Relaxed structures: HfPtZn

Films of HfPtZn with (100) faces were cut to different thicknesses. Each has the bulk's composition, and bare surfaces. Indices refer to the conventional cell of the ordered crystal (Cmcm). The in-plane lattice was held at the bulk's, and all atoms relaxed.

HfPtZn (Cmcm), relaxed in PBEsol (VASP):
{"group": "Cmcm", "cell": {"a": 4.302, "b": 8.943, "c": 5.206}, "sites": [["Hf", "4c", 0, 0.296, 0.75], ["Pt", "4c", 0, 0.3911, 0.25], ["Zn", "4a", 0, 0, 0]]}

The (100) surface of HfPtZn (Cmcm), 4.3 Å film, relaxed in r2SCAN (VASP):
12
Lattice="8.977 0 0 0 5.2365 0 0 0 15.1527" pbc="T T F"
Zn 4.488 0 6.391
Zn 4.488 2.618 6.391
Pt 0.955 1.309 6.556
Pt 8.022 3.927 6.556
Hf 7.206 1.309 6.699
Hf 1.771 3.927 6.699
Hf 2.717 1.309 8.453
Hf 6.26 3.927 8.453
Pt 5.444 1.309 8.597
Pt 3.533 3.927 8.597
Zn 0 0 8.762
Zn 0 2.618 8.762

The (100) surface of HfPtZn (Cmcm), 4.3 Å film, relaxed in PBEsol (VASP):
12
Lattice="8.9431 0 0 0 5.2058 0 0 0 15.1527" pbc="T T F"
Zn 4.472 0 6.425
Zn 4.472 2.603 6.425
Pt 0.947 1.301 6.547
Pt 7.996 3.904 6.547
Hf 7.176 1.301 6.704
Hf 1.767 3.904 6.704
Hf 2.704 1.301 8.448
Hf 6.239 3.904 8.448
Pt 5.419 1.301 8.606
Pt 3.524 3.904 8.606
Zn 0 0 8.728
Zn 0 2.603 8.728

The (100) surface of HfPtZn (Cmcm), 6.5 Å film, relaxed in r2SCAN (VASP):
18
Lattice="8.977 0 0 0 5.2365 0 0 0 17.3054" pbc="T T F"
Zn 4.488 0 6.35
Zn 4.488 2.618 6.35
Pt 0.997 1.309 6.574
Pt 7.98 3.927 6.574
Hf 7.178 1.309 6.65
Hf 1.799 3.927 6.65
Zn 0 0 8.653
Hf 2.65 1.309 8.653
Pt 5.414 1.309 8.653
Zn 0 2.618 8.653
Pt 3.563 3.927 8.653
Hf 6.327 3.927 8.653
Pt 0.997 1.309 10.731
Hf 7.178 1.309 10.655
Hf 1.799 3.927 10.655
Pt 7.98 3.927 10.731
Zn 4.488 0 10.955
Zn 4.488 2.618 10.955

The (100) surface of HfPtZn (Cmcm), 6.5 Å film, relaxed in PBEsol (VASP):
18
Lattice="8.9431 0 0 0 5.2058 0 0 0 17.3054" pbc="T T F"
Zn 4.472 0 6.39
Zn 4.472 2.603 6.39
Pt 0.986 1.301 6.574
Pt 7.957 3.904 6.574
Hf 7.162 1.301 6.664
Hf 1.781 3.904 6.664
Zn 0 0 8.653
Hf 2.632 1.301 8.653
Pt 5.386 1.301 8.653
Zn 0 2.603 8.653
Pt 3.557 3.904 8.653
Hf 6.311 3.904 8.653
Hf 7.162 1.301 10.641
Hf 1.781 3.904 10.641
Pt 0.986 1.301 10.731
Pt 7.957 3.904 10.731
Zn 4.472 0 10.915
Zn 4.472 2.603 10.915

The (100) surface of HfPtZn (Cmcm), 8.6 Å film, relaxed in r2SCAN (VASP):
24
Lattice="8.977 0 0 0 5.2365 0 0 0 19.4581" pbc="T T F"
Zn 4.488 0 6.429
Zn 4.488 2.618 6.429
Pt 0.952 1.309 6.589
Hf 7.193 1.309 6.586
Hf 1.784 3.927 6.586
Pt 8.025 3.927 6.589
Hf 2.643 1.309 8.6
Pt 5.463 1.309 8.639
Pt 3.514 3.927 8.639
Hf 6.334 3.927 8.6
Zn 0 0 8.684
Zn 0 2.618 8.684
Zn 4.488 0 10.774
Pt 0.974 1.309 10.819
Zn 4.488 2.618 10.774
Pt 8.003 3.927 10.819
Hf 7.131 1.309 10.858
Hf 1.846 3.927 10.858
Hf 2.704 1.309 12.872
Pt 5.441 1.309 12.87
Pt 3.536 3.927 12.87
Hf 6.273 3.927 12.872
Zn 0 0 13.029
Zn 0 2.618 13.029

The (100) surface of HfPtZn (Cmcm), 8.6 Å film, relaxed in PBEsol (VASP):
24
Lattice="8.9431 0 0 0 5.2058 0 0 0 19.4581" pbc="T T F"
Zn 4.472 0 6.456
Zn 4.472 2.603 6.456
Pt 0.946 1.301 6.598
Hf 7.165 1.301 6.614
Hf 1.778 3.904 6.614
Pt 7.997 3.904 6.598
Hf 2.629 1.301 8.613
Pt 5.432 1.301 8.641
Pt 3.511 3.904 8.641
Hf 6.314 3.904 8.613
Zn 0 0 8.691
Zn 0 2.603 8.691
Zn 4.472 0 10.767
Pt 0.96 1.301 10.817
Hf 7.101 1.301 10.845
Zn 4.472 2.603 10.767
Hf 1.842 3.904 10.845
Pt 7.983 3.904 10.817
Hf 2.694 1.301 12.844
Hf 6.249 3.904 12.844
Pt 5.418 1.301 12.86
Pt 3.525 3.904 12.86
Zn 0 0 13.002
Zn 0 2.603 13.002
